Relaxed structures: amorphous Sn45Zn26W18Ga11 oxide

A learned potential made each cell by melting and quenching, and DFT then relaxed it at 0 K.

A cell of the glass, with its volume free (Ga4O65Sn16W6Zn9), relaxed in r2SCAN+rVV10:
100
Lattice="10.7096 0 0 0 10.7096 0 0 0 10.7096" pbc="T T T"
O 10.105 7.176 0.267
Ga 9.673 5.365 0.389
O 3.304 0.596 0.471
O 6.523 4.332 0.528
O 9.263 1.435 0.651
Zn 2.224 4.681 0.772
Sn 5.912 6.213 1.003
Sn 2.903 8.07 1.001
O 0.266 4.295 1.066
O 6.31 10.499 1.131
O 9.103 9.639 1.215
Sn 0.308 10.22 1.36
O 0.935 1.333 1.584
Ga 5.273 3.421 1.604
O 8.402 5.742 1.75
Sn 8.609 7.783 1.704
Sn 7.691 1.05 1.908
O 4.039 6.532 1.87
Sn 4.545 0.307 2.118
O 1.263 8.501 2.145
O 8.401 3.029 2.245
O 3.569 3.953 2.154
O 4.028 9.131 2.17
Sn 10.444 2.765 2.283
O 6.654 7.71 2.287
O 5.813 1.891 2.473
O 5.893 4.949 2.871
O 2.989 0.808 3.313
Sn 7.889 4.608 3.415
O 1.231 3.452 3.455
Ga 4.141 5.514 3.504
O 9.494 7.533 3.523
Zn 5.287 8.363 3.512
O 0.065 10.244 3.498
O 8.173 0.131 3.629
Zn 2.984 2.69 3.664
O 9.919 4.585 3.846
Sn 0.643 8.326 4.041
O 1.459 6.449 4.114
O 5.162 10.277 4.128
O 9.913 1.956 4.179
O 7.197 3.095 4.624
O 4.457 7.024 4.625
O 2.978 4.609 4.67
W 0.847 4.819 4.736
W 9.876 0.356 4.94
O 2.281 9.03 4.926
Zn 6.957 10.179 4.972
O 7.596 5.693 5.109
Sn 3.41 0.03 5.153
O 7.071 8.289 5.511
O 3.447 2.027 5.614
Sn 8.817 7.302 5.569
O 10.137 8.884 5.602
O 5.26 4.642 5.854
Zn 5.868 6.684 5.947
O 10.439 5.877 5.961
Zn 3.098 7.602 6.02
O 0.565 0.744 6.086
O 8.602 0.192 6.23
W 6.904 3.724 6.298
O 1.296 3.877 6.263
O 6.081 0.099 6.612
Sn 3.464 3.902 6.564
O 3.886 9.467 6.717
O 8.683 3.639 6.861
O 6.174 2.407 7.104
O 3.195 5.91 7.192
O 8.62 6.706 7.515
Ga 0.542 1.557 7.749
Sn 9.794 5.003 7.774
O 5.341 7.683 7.797
W 5.382 9.823 7.841
O 6.633 4.962 7.969
Zn 8.734 10.088 8.055
O 2.098 8.031 8.335
O 4.026 3.194 8.387
O 2.174 1.117 8.461
O 10.699 3.186 8.473
Zn 7.078 6.847 8.624
O 10.089 8.712 8.557
O 9.862 0.767 8.724
O 7.023 9.443 8.749
O 0.383 6.049 8.832
O 4.668 0.313 8.92
Sn 3.732 6.832 8.909
Sn 5.883 3.728 9.348
W 0.602 7.792 9.38
O 7.191 2.204 9.491
Sn 9.1 2.435 9.582
O 8.889 4.549 9.659
W 3.26 1.786 9.785
O 4.802 5.533 9.968
O 4.346 8.311 10.241
O 2.201 3.037 10.393
O 2.198 6.552 10.549
O 7.162 7.315 10.527
O 1.289 9.221 10.544
O 4.825 2.545 10.634
Zn 6.227 9.088 10.59

A cell of the glass, with its volume free (Ga4O63Sn15W6Zn9), relaxed in r2SCAN+rVV10:
97
Lattice="10.7699 0 0 0 10.7699 0 0 0 10.7699" pbc="T T T"
O 10.106 8.772 0.027
O 2.559 6.127 0.388
Sn 1.008 7.583 0.473
Ga 9.598 4.659 0.62
O 5.201 8.116 0.566
O 7.753 5.221 0.728
O 2.218 9.09 0.686
W 8.483 9.195 0.682
O 9.94 2.776 0.862
Sn 6.196 3.76 0.96
O 4.278 2.96 1.127
Zn 8.325 1.687 1.374
Zn 3.142 4.555 1.36
O 5.058 5.432 1.364
Ga 3.801 9.027 1.489
O 8.887 10.659 1.601
Sn 3.217 1.341 1.659
O 1.246 1.727 1.872
O 4.468 10.664 1.891
O 7.793 8.179 2.01
Sn 6.091 7.028 2.101
O 0.425 7.323 2.318
O 7.046 2.689 2.425
O 9.907 4.731 2.489
O 4.378 7.818 2.841
Sn 0.203 3.129 2.897
O 1.992 4.208 2.852
O 6.988 5.78 3.245
O 9.595 1.872 3.713
O 3.251 1.617 3.794
Zn 8.817 5.657 3.759
O 10.379 9.827 4.045
O 4.286 4.441 4.071
Sn 0.747 7.989 4.099
O 2.338 9.169 4.086
Zn 7.351 2.448 4.333
W 2.605 4.587 4.601
O 9.902 6.941 4.673
Sn 3.967 8.282 4.735
O 0.702 3.768 4.839
Zn 5.998 5.152 4.791
O 2.339 6.361 4.753
O 5.009 10.111 4.85
W 9.955 0.496 4.959
O 7.954 0.606 5.041
O 7.823 4.237 5.03
W 4.255 0.959 5.147
O 5.677 7.241 5.064
O 5.599 2.085 5.405
O 0.726 1.206 5.543
O 8.239 8.467 5.867
O 2.724 3.652 6.208
O 0.609 8.135 6.214
O 3.356 0.771 6.647
O 5.041 5.156 6.604
W 9.628 7.508 6.603
O 3.693 8.003 6.677
Sn 7.588 10.229 6.681
O 9.618 10.659 6.733
Sn 0.828 2.906 6.763
Ga 8.365 4.401 6.759
O 9.671 5.734 6.945
Sn 5.546 7.107 7.036
O 9.545 2.844 7.053
O 7.369 6.243 7.574
Zn 2.096 8.385 7.632
O 6.285 9.023 7.558
O 7.048 3.447 7.73
O 0.823 4.599 7.959
O 7.309 0.766 8.142
Sn 5.007 3.848 8.058
O 9.74 8.408 8.148
O 1.442 1.969 8.406
O 1.737 10.047 8.425
Zn 10.635 10.244 8.449
Ga 2.999 0.661 8.693
O 4.423 2.132 8.707
Sn 8.444 2.324 8.796
O 3.326 4.919 8.886
O 4.975 7.231 8.924
O 1.527 7.125 9.081
O 8.985 4.243 9.448
W 1.606 5.281 9.385
O 4.567 10.408 9.445
Sn 7.6 5.775 9.512
O 9.888 1.028 9.552
Zn 5.846 1.079 9.567
Sn 5.861 8.905 9.568
O 5.836 4.7 9.76
O 7.576 7.71 10.089
Sn 0.72 1.962 10.431
Zn 4.359 6.219 10.379
O 2.476 1.028 10.547
O 7.136 2.251 10.516
O 7.23 10.134 10.468
O 1.453 3.84 10.623
O 10.716 5.927 10.562

A cell of the glass, with its volume free (Ga4O65Sn16W6Zn9), relaxed in r2SCAN+rVV10:
100
Lattice="10.8367 0 0 0 10.8367 0 0 0 10.8367" pbc="T T T"
Zn 3.598 1.218 0.174
Ga 10.319 3.983 0.226
O 0.403 10.422 0.306
O 4.865 2.687 0.372
O 3.639 6.765 0.352
O 7.107 10.091 0.591
O 7.215 7.426 0.84
Ga 0.155 1.306 0.857
O 9.432 2.322 0.883
Sn 10.708 8.565 0.931
Sn 3.185 8.593 1.119
O 8.929 5.27 1.307
O 1.961 1.813 1.459
O 3.617 10.524 1.513
O 0.368 4.203 1.911
O 9.329 9.424 2.132
Sn 5.048 3.125 2.316
O 3.419 4.482 2.274
O 0.27 7.068 2.311
Zn 8.434 2.479 2.448
Ga 1.928 3.42 2.427
Sn 7.434 8.915 2.437
O 1.623 9.213 2.492
O 5.957 4.928 2.638
Sn 2.281 0.346 2.902
O 0.233 0.685 2.889
O 6.584 2.139 2.912
O 3.408 7.467 2.882
Ga 4.352 5.887 3.042
Sn 10.158 5.377 3.129
O 5.937 10.073 3.107
O 6.302 7.462 3.276
O 3.65 2.066 3.359
O 8.903 3.924 3.841
Sn 1.489 7.719 3.925
Zn 4.948 8.62 3.946
O 8.772 6.583 3.993
O 8.589 1.275 4.051
Sn 9.848 10.523 4.093
Zn 6.565 0.619 4.232
O 1.375 3.178 4.175
Sn 6.892 5.77 4.337
O 8.206 9.321 4.431
O 0.72 5.872 4.551
O 3.434 9.389 4.716
O 2.201 0.662 4.847
O 4.877 5.991 4.83
O 10.8 8.78 4.767
W 2.65 2.454 5.274
Sn 8.186 2.764 5.452
O 6.769 4.194 5.553
Sn 9.127 7.845 5.593
O 4.472 2.527 5.775
O 2.321 7.471 5.777
O 2.82 4.396 5.915
O 9.956 0.304 6.049
O 6.838 1.297 6.059
O 7.299 6.96 6.062
Zn 4.781 4.582 6.221
Sn 1.473 5.764 6.556
W 3.464 9.173 6.554
O 1.849 2 6.777
O 4.468 10.662 6.865
O 10.29 6.509 6.975
O 9.148 3.139 7.105
O 4.649 7.977 7.197
O 8.896 8.986 7.185
Sn 5.337 1.593 7.411
O 2.106 9.505 7.599
Sn 6.322 6.991 7.769
W 9.754 10.724 7.816
O 0.951 4.317 7.943
Zn 9.854 4.74 7.919
O 5.185 5.391 8.032
O 2.248 6.688 8.338
O 0.132 1.068 8.386
O 3.891 2.759 8.391
O 6.473 2.927 8.48
Zn 9.687 7.677 8.578
O 8.319 0.593 8.666
Sn 1.77 2.5 8.704
O 6.738 8.768 8.721
O 10.58 9.395 8.842
Zn 8.329 2.61 8.873
O 7.932 6.488 8.873
O 5.564 0.573 9.278
Zn 1.469 10.097 9.439
O 2.578 0.804 9.511
Sn 5.092 3.946 9.548
O 9.067 4.366 9.715
O 3.154 4.565 9.992
W 2.278 6.147 10.045
W 6.102 9.869 9.977
O 0.668 2.74 10.336
O 9.561 7.392 10.541
O 4.593 9.075 10.463
O 6.467 5.075 10.594
O 0.692 5.595 10.562
O 1.641 8.169 10.678
W 7.983 6.082 10.776

A cell of the glass, with its volume free (Ga4O66Sn15W7Zn9), relaxed in r2SCAN+rVV10:
101
Lattice="10.9225 0 0 0 10.9225 0 0 0 10.9225" pbc="T T T"
O 2.334 8.081 0.326
O 4.337 3.269 0.446
Zn 1.515 0.789 0.575
O 6.455 5.374 0.579
Sn 0.472 8.774 0.586
O 3.39 0.6 0.722
O 9.538 2.792 0.727
O 6.651 2.022 0.871
Sn 7.759 3.812 0.919
O 7.334 7.968 0.976
W 4.858 1.579 1.156
O 1.686 4.486 1.252
Zn 2.2 6.349 1.268
Sn 5.461 6.978 1.354
Sn 9.129 7.131 1.436
O 9.148 5.193 1.469
O 9.635 9.189 1.514
Sn 7.746 10.037 1.506
Zn 10.81 4.165 1.746
O 5.769 10.881 1.888
O 0.478 7.207 1.976
O 0.448 0.877 2.191
O 8.494 0.798 2.264
Zn 3.316 4.014 2.251
O 3.791 5.895 2.46
O 4.451 8.381 2.508
O 4.34 2.267 2.774
O 7.033 3.854 2.868
W 9.963 1.406 3.121
O 10.23 3.16 3.304
O 6.179 6.602 3.37
O 7.29 9.253 3.359
O 9.216 7.217 3.471
Sn 5.376 9.863 3.603
O 0.976 9.453 3.675
O 2.337 3.498 3.959
Sn 0.309 7.597 3.959
Sn 4.205 6.94 4.17
Ga 7.541 7.541 4.197
O 3.887 0.081 4.267
O 0.329 5.523 4.288
W 6.999 3.368 4.599
O 10.133 0.519 4.66
O 8.162 2.087 4.671
Sn 3.569 2.004 4.821
O 2.22 7.247 4.848
O 5.401 2.713 5.217
O 4.912 8.566 5.154
O 6.438 10.851 5.246
W 1.278 4.358 5.273
O 4.347 5.394 5.39
O 1.936 1.065 5.549
Sn 0.679 10.331 5.451
O 7.55 4.651 5.676
O 10.525 8.465 5.707
O 0.16 3.163 5.823
Zn 3.723 9.873 5.904
O 7.594 7.497 6.007
O 2.823 3.293 6.397
O 2.086 9.358 6.64
O 1.608 5.491 6.75
Ga 1.831 7.488 6.753
O 4.514 0.497 6.983
W 6.868 10.821 6.965
Ga 1.265 1.869 7.146
Sn 9.141 8.091 7.149
O 8.485 10.053 7.112
Sn 3.831 5.015 7.238
Zn 7.396 5.84 7.249
O 0.241 0.258 7.277
O 9.502 6.101 7.469
O 7.062 1.496 7.649
O 3.425 7.052 7.752
O 5.715 5.381 8.107
O 0.447 7.966 8.129
O 0.451 3.05 8.304
O 5.901 9.848 8.253
Zn 0.968 9.915 8.516
O 2.571 1.252 8.614
W 4.035 0.269 8.726
O 7.966 7.781 8.766
O 3.693 3.938 8.925
Sn 10.742 6.183 9.042
O 3.255 9.596 9.093
O 9.266 1.497 9.328
O 1.655 5.867 9.652
Sn 3.458 7.56 9.686
Ga 6.825 8.847 9.677
Zn 7.302 1.447 9.764
W 10.346 2.795 9.809
O 9.798 4.549 9.769
O 5.159 1.077 9.893
O 7.123 3.497 9.867
Sn 5.377 4.518 9.942
Zn 2.248 4.059 10.26
O 5.261 8.176 10.447
O 0.69 10.344 10.383
O 7.483 10.406 10.492
O 10.18 7.389 10.587
O 1.027 2.44 10.675
O 4.085 5.98 10.784

A cell of the glass, with its volume free (Ga4O65Sn16W6Zn9), relaxed in r2SCAN+rVV10:
100
Lattice="10.801 0 0 0 10.801 0 0 0 10.801" pbc="T T T"
O 8.029 3.818 0.12
Sn 9.761 8.22 0.072
O 3.467 1.973 0.206
O 7.488 6.322 0.155
O 6.208 1.962 0.421
Zn 4.599 9.651 0.528
O 5.261 4.51 0.64
W 8.01 2.053 0.872
O 10.223 6.477 0.979
Sn 1.702 10.201 0.994
O 9.688 1.23 1.125
O 1 3.275 1.217
Zn 2.13 5.129 1.217
Sn 6.689 7.862 1.349
O 0.059 9.296 1.391
O 8.459 8.712 1.53
Sn 4.709 2.708 1.591
Sn 8.754 5.333 1.646
O 4.806 7.224 1.896
O 5.96 9.707 2.077
O 8.957 3.322 2.277
O 1.923 6.657 2.263
O 3.171 9.643 2.289
O 1.66 0.894 2.435
O 7.452 1.159 2.472
O 3.496 4.195 2.489
Sn 5.342 5.374 2.479
Sn 10.783 2.049 2.584
O 7.208 6.237 2.662
O 4.744 1.147 2.822
O 6.113 3.569 2.893
Zn 3.289 7.798 3.067
Zn 9.591 9.505 3.062
Ga 0.512 6.695 3.433
O 9.828 5.544 3.459
W 6.407 10.746 3.639
Sn 3.167 0.36 3.735
O 9.984 0.593 3.821
Zn 7.574 2.866 3.822
O 0.578 3.117 4.133
Zn 2.379 4.08 4.084
O 0.09 8.381 4.054
O 7.703 9.657 4.073
O 4.871 5.82 4.358
O 4.874 10.155 4.596
O 3.06 2.262 4.78
O 1.287 5.552 4.825
Ga 10.258 4.408 4.896
O 6.754 1.3 4.969
O 2.794 8.063 4.96
O 8.883 2.937 5.248
O 2.02 10.783 5.292
Ga 1.101 9.165 5.411
Sn 9.893 1.064 5.747
O 7.619 5.54 5.784
W 5.795 5.697 5.904
Zn 4.333 8.834 5.937
O 5.745 3.787 6.116
Zn 2.165 6.526 6.25
O 5.804 7.533 6.211
O 10.279 10.007 6.329
W 2.476 2.059 6.532
Sn 7.112 2.485 6.697
O 10.163 4.864 6.674
O 0.681 1.8 6.758
O 2.647 3.812 6.859
O 4.219 5.749 6.93
O 9.122 7.471 7.057
O 1.131 8.317 7.059
O 3.763 0.994 7.21
O 8.662 1.245 7.3
W 8.835 5.76 7.548
O 6.652 9.363 7.651
Ga 10.045 8.896 7.822
O 3.917 8.638 7.87
O 6.256 1.417 8.139
O 7.917 3.846 8.095
O 6.884 6.101 8.156
O 2.027 6.273 8.28
Sn 5.698 7.81 8.439
Sn 3.464 4.953 8.627
O 2.546 2.31 8.741
Zn 9.173 2.489 8.748
Sn 2.208 8.194 8.79
O 5.015 3.666 8.93
Sn 4.507 1.69 9.146
Sn 7.078 10.525 9.13
O 9.47 5.846 9.155
O 8.835 9.327 9.338
O 0.02 3.033 9.397
O 0.325 8.468 9.416
O 4.762 6.313 9.529
Sn 6.454 4.921 9.837
O 5.153 10.797 9.888
O 8.236 1.187 10.015
W 1.479 2.616 10.291
O 2.398 4.39 10.272
O 6.175 8.629 10.325
O 1.131 0.834 10.522
O 2.817 9.138 10.483

A cell of the glass, with its volume free (Ga4O65Sn16W6Zn9), relaxed in r2SCAN+rVV10:
100
Lattice="10.8415 0 0 0 10.8415 0 0 0 10.8415" pbc="T T T"
O 4.688 8.653 0.068
O 4.283 4.57 0.476
Sn 4.913 6.631 0.544
O 4.963 2.031 0.573
W 5.972 3.52 0.81
O 7.352 9.938 0.802
Sn 3.031 1.336 0.959
O 10.592 7.378 1.077
W 9.285 8.567 1.083
O 6.425 5.341 1.185
O 10.088 10.143 1.295
Zn 8.203 0.814 1.373
O 7.499 2.803 1.62
O 2.182 8.507 1.608
Zn 5.618 9.549 1.585
Zn 10.714 5.587 1.732
O 1.725 5.243 1.787
O 9.93 2.068 1.924
O 1.53 0.482 2.074
O 8.866 5.094 2.054
O 4.102 0.049 2.179
O 5.617 7.566 2.259
O 2.907 2.768 2.394
Zn 7.289 6.366 2.571
O 8.373 8.022 2.557
Ga 2.266 6.894 2.687
W 9.102 3.451 2.824
O 5.351 3.55 2.941
O 3.831 5.798 2.995
Sn 10.646 0.465 3.124
Sn 2.543 9.871 3.099
O 8.675 0.278 3.361
W 3.548 4.063 3.458
O 10.581 4.002 3.62
O 5.966 9.807 3.565
O 0.655 9.548 3.808
O 0.742 6.647 3.911
O 3.258 8.114 3.882
Zn 4.945 0.52 4.011
O 8.095 3.255 4.311
Sn 5.291 7.989 4.285
Zn 7.923 9.682 4.301
O 6.61 6.144 4.442
O 0.631 1.409 4.618
O 2.112 4.138 4.567
Zn 6.288 4.142 4.759
O 3.241 10.688 4.848
Ga 0.305 8.155 4.936
Ga 0.522 5.099 5.093
O 4.385 3.903 5.205
O 5.763 1.568 5.385
O 9.424 8.386 5.391
O 9.325 5.47 5.51
O 6.9 8.521 5.48
Sn 8.075 6.955 5.768
Ga 8.929 3.669 6.185
O 4.482 8.382 6.17
O 1.911 5.89 6.326
O 0.014 3.816 6.362
O 9.258 1.8 6.495
Sn 0.611 1.891 6.491
O 1.27 8.451 6.54
Sn 2.998 9.72 6.603
O 7.06 3.835 6.656
Sn 3.179 4.378 6.866
W 5.472 1.646 7.141
O 2.451 2.539 7.117
O 4.697 5.732 7.225
O 1.539 0.045 7.392
O 4.326 0.33 7.475
O 7.19 6.586 7.526
O 4.825 3.192 7.922
Sn 5.336 7.678 7.923
O 6.944 1.196 7.997
Sn 1.654 6.969 8.015
Sn 6.263 4.838 8.248
O 10.481 6.343 8.166
Zn 0.142 9.681 8.168
O 9.209 10.319 8.277
O 3.342 8.309 8.375
Sn 9.065 1.538 8.473
O 8.952 3.723 8.467
O 6.225 9.34 8.469
O 0.176 1.855 8.551
O 2.301 5.115 8.727
Zn 2.065 1.425 8.939
W 9.794 5.118 9.3
O 1.004 8.384 9.381
O 5.655 6.401 9.521
Sn 7.655 9.965 9.594
O 6.558 3.692 9.932
O 8.256 1.026 10.214
O 8.502 5.82 10.164
O 8.737 8.355 10.204
O 2.697 10.833 10.284
O 2.3 2.678 10.48
Sn 2.715 8.791 10.466
O 0.153 4.672 10.582
Sn 2.335 4.686 10.728
O 2.951 6.699 10.743
